Relaxed structures from a DFT study of Ti at the Σ3 (112)[1-10] symmetric tilt grain boundary (coherent twin) in bcc Mo

They can include metastable forms and reference structures, such as a clean host or a free molecule. Learned potentials proposed many of the starting structures, and made any amorphous part.

A bicrystal and its third vector (Mo119Ti), relaxed in r2SCAN:
120
Lattice="8.9117 0 0 4.4559 8.186 -0.0006 0 -0.0018 25.8741" pbc="T T T"
Mo 2.223 0.471 0.001
Mo 6.679 0.471 0.001
Mo 2.223 3.2 0.001
Mo 6.679 3.2 0.001
Mo 6.679 5.927 0.001
Mo 11.135 5.929 0.001
Mo 4.452 2.271 1.363
Mo 8.907 2.271 1.363
Mo 4.451 5 1.364
Mo 8.907 5 1.364
Mo 4.452 7.728 1.362
Mo 8.907 7.728 1.362
Mo 2.224 1.373 2.613
Mo 6.679 1.373 2.614
Mo 6.679 4.102 2.612
Mo 11.135 4.101 2.612
Mo 6.679 6.832 2.614
Mo 11.135 6.831 2.612
Mo 4.452 0.448 3.897
Mo 8.907 0.448 3.897
Mo 4.451 3.176 3.898
Mo 8.908 3.176 3.898
Mo 4.452 5.904 3.897
Mo 8.908 5.904 3.897
Mo 2.224 2.267 5.178
Mo 6.68 2.269 5.177
Mo 6.68 4.997 5.177
Mo 11.136 4.999 5.177
Mo 6.68 7.724 5.177
Mo 11.136 7.725 5.177
Mo 4.451 1.363 6.47
Mo 8.909 1.363 6.47
Mo 4.451 4.09 6.468
Mo 8.908 4.09 6.468
Mo 4.453 6.823 6.469
Mo 8.906 6.823 6.469
Mo 2.224 0.461 7.769
Mo 6.68 0.456 7.76
Mo 2.224 3.187 7.757
Mo 6.68 3.184 7.763
Mo 6.68 5.911 7.765
Mo 11.136 5.912 7.76
Mo 4.456 2.278 9.038
Mo 8.904 2.278 9.038
Mo 4.448 5.01 9.033
Mo 8.912 5.01 9.033
Mo 4.45 7.732 9.041
Mo 8.91 7.732 9.041
Mo 2.224 1.348 10.32
Mo 6.68 1.343 10.325
Mo 2.224 4.07 10.329
Mo 6.68 4.073 10.334
Mo 6.68 6.799 10.322
Mo 11.136 6.81 10.321
Mo 4.445 0.454 11.58
Mo 8.915 0.454 11.58
Mo 4.463 3.185 11.568
Mo 8.898 3.185 11.568
Mo 4.45 5.908 11.574
Mo 8.911 5.908 11.574
Ti 2.225 2.241 12.938
Mo 6.68 2.244 12.938
Mo 6.68 4.993 12.938
Mo 11.136 4.995 12.938
Mo 6.68 7.682 12.938
Mo 11.136 7.705 12.938
Mo 4.445 0.45 14.296
Mo 8.915 0.45 14.296
Mo 4.463 3.182 14.307
Mo 8.898 3.181 14.307
Mo 4.45 5.904 14.302
Mo 8.911 5.904 14.302
Mo 2.224 4.067 15.547
Mo 6.68 4.07 15.542
Mo 2.224 1.345 15.556
Mo 6.68 1.34 15.551
Mo 6.68 6.796 15.554
Mo 11.136 6.807 15.555
Mo 4.456 2.275 16.838
Mo 8.904 2.275 16.838
Mo 4.448 5.006 16.843
Mo 8.912 5.006 16.843
Mo 4.45 7.729 16.835
Mo 8.91 7.729 16.835
Mo 2.224 0.458 18.107
Mo 6.68 0.453 18.116
Mo 2.224 3.183 18.119
Mo 6.68 3.181 18.113
Mo 6.68 5.908 18.111
Mo 11.136 5.909 18.116
Mo 4.451 1.359 19.406
Mo 8.909 1.359 19.406
Mo 4.451 4.087 19.408
Mo 8.909 4.087 19.408
Mo 4.453 6.82 19.407
Mo 8.906 6.82 19.407
Mo 2.224 2.264 20.698
Mo 6.68 2.266 20.699
Mo 6.68 4.994 20.699
Mo 11.136 4.995 20.698
Mo 6.68 7.72 20.699
Mo 11.136 7.722 20.699
Mo 4.452 0.445 21.978
Mo 8.907 0.445 21.978
Mo 4.452 3.173 21.978
Mo 8.908 3.173 21.977
Mo 4.452 5.901 21.979
Mo 8.908 5.901 21.979
Mo 2.224 1.369 23.262
Mo 6.679 1.37 23.262
Mo 6.679 4.099 23.263
Mo 11.135 4.098 23.263
Mo 6.679 6.829 23.262
Mo 11.135 6.828 23.263
Mo 4.452 2.268 24.513
Mo 8.907 2.268 24.513
Mo 4.451 4.997 24.512
Mo 8.907 4.997 24.512
Mo 4.452 7.725 24.513
Mo 8.907 7.725 24.513

A bicrystal and its third vector (Mo59Ti), relaxed in r2SCAN:
60
Lattice="4.4559 2.7287 -0.0006 -4.4559 5.4573 -0.0011 -0.0001 -0.0053 25.8633" pbc="T T T"
Mo -2.226 3.204 0.002
Mo 2.23 3.204 0.001
Mo -2.227 5.935 0
Mo 0.001 2.282 1.362
Mo 0.002 5.01 1.362
Mo 0.001 7.739 1.362
Mo 2.23 1.383 2.612
Mo -2.226 4.112 2.613
Mo 2.229 4.111 2.613
Mo 0.001 0.456 3.895
Mo 0 3.184 3.895
Mo 0.001 5.913 3.895
Mo 2.227 2.273 5.178
Mo -2.228 5.003 5.174
Mo 2.227 5.003 5.175
Mo 0.001 1.369 6.464
Mo -0.003 4.099 6.466
Mo -0.001 6.827 6.466
Mo -2.227 3.187 7.76
Mo 2.225 3.187 7.759
Mo -2.232 5.917 7.764
Mo -0.005 2.28 9.029
Mo -0.001 5.01 9.034
Mo -0.005 7.735 9.032
Mo -2.223 4.067 10.32
Mo 2.222 4.067 10.324
Mo -2.238 6.797 10.319
Mo 0.008 0.452 11.57
Mo -0.007 3.182 11.562
Mo -0.013 5.907 11.572
Ti 2.222 2.239 12.933
Mo -2.233 4.941 12.933
Mo 2.221 4.995 12.933
Mo 0.008 0.437 14.295
Mo -0.008 3.168 14.302
Mo -0.013 5.892 14.292
Mo -2.223 4.053 15.546
Mo 2.221 4.053 15.54
Mo -2.239 6.784 15.544
Mo -0.005 2.266 16.835
Mo -0.001 4.996 16.83
Mo -0.005 7.721 16.833
Mo -2.228 3.173 18.106
Mo 2.225 3.173 18.105
Mo -2.232 5.903 18.099
Mo 0 1.355 19.4
Mo -0.003 4.084 19.398
Mo -0.002 6.813 19.398
Mo 2.227 2.26 20.687
Mo -2.228 4.989 20.692
Mo 2.227 4.989 20.69
Mo 0.001 0.442 21.969
Mo 0 3.17 21.97
Mo 0.001 5.899 21.97
Mo 2.229 1.37 23.253
Mo -2.226 4.099 23.253
Mo 2.229 4.098 23.252
Mo 0.001 2.268 24.502
Mo 0.002 4.996 24.502
Mo 0.001 7.725 24.502
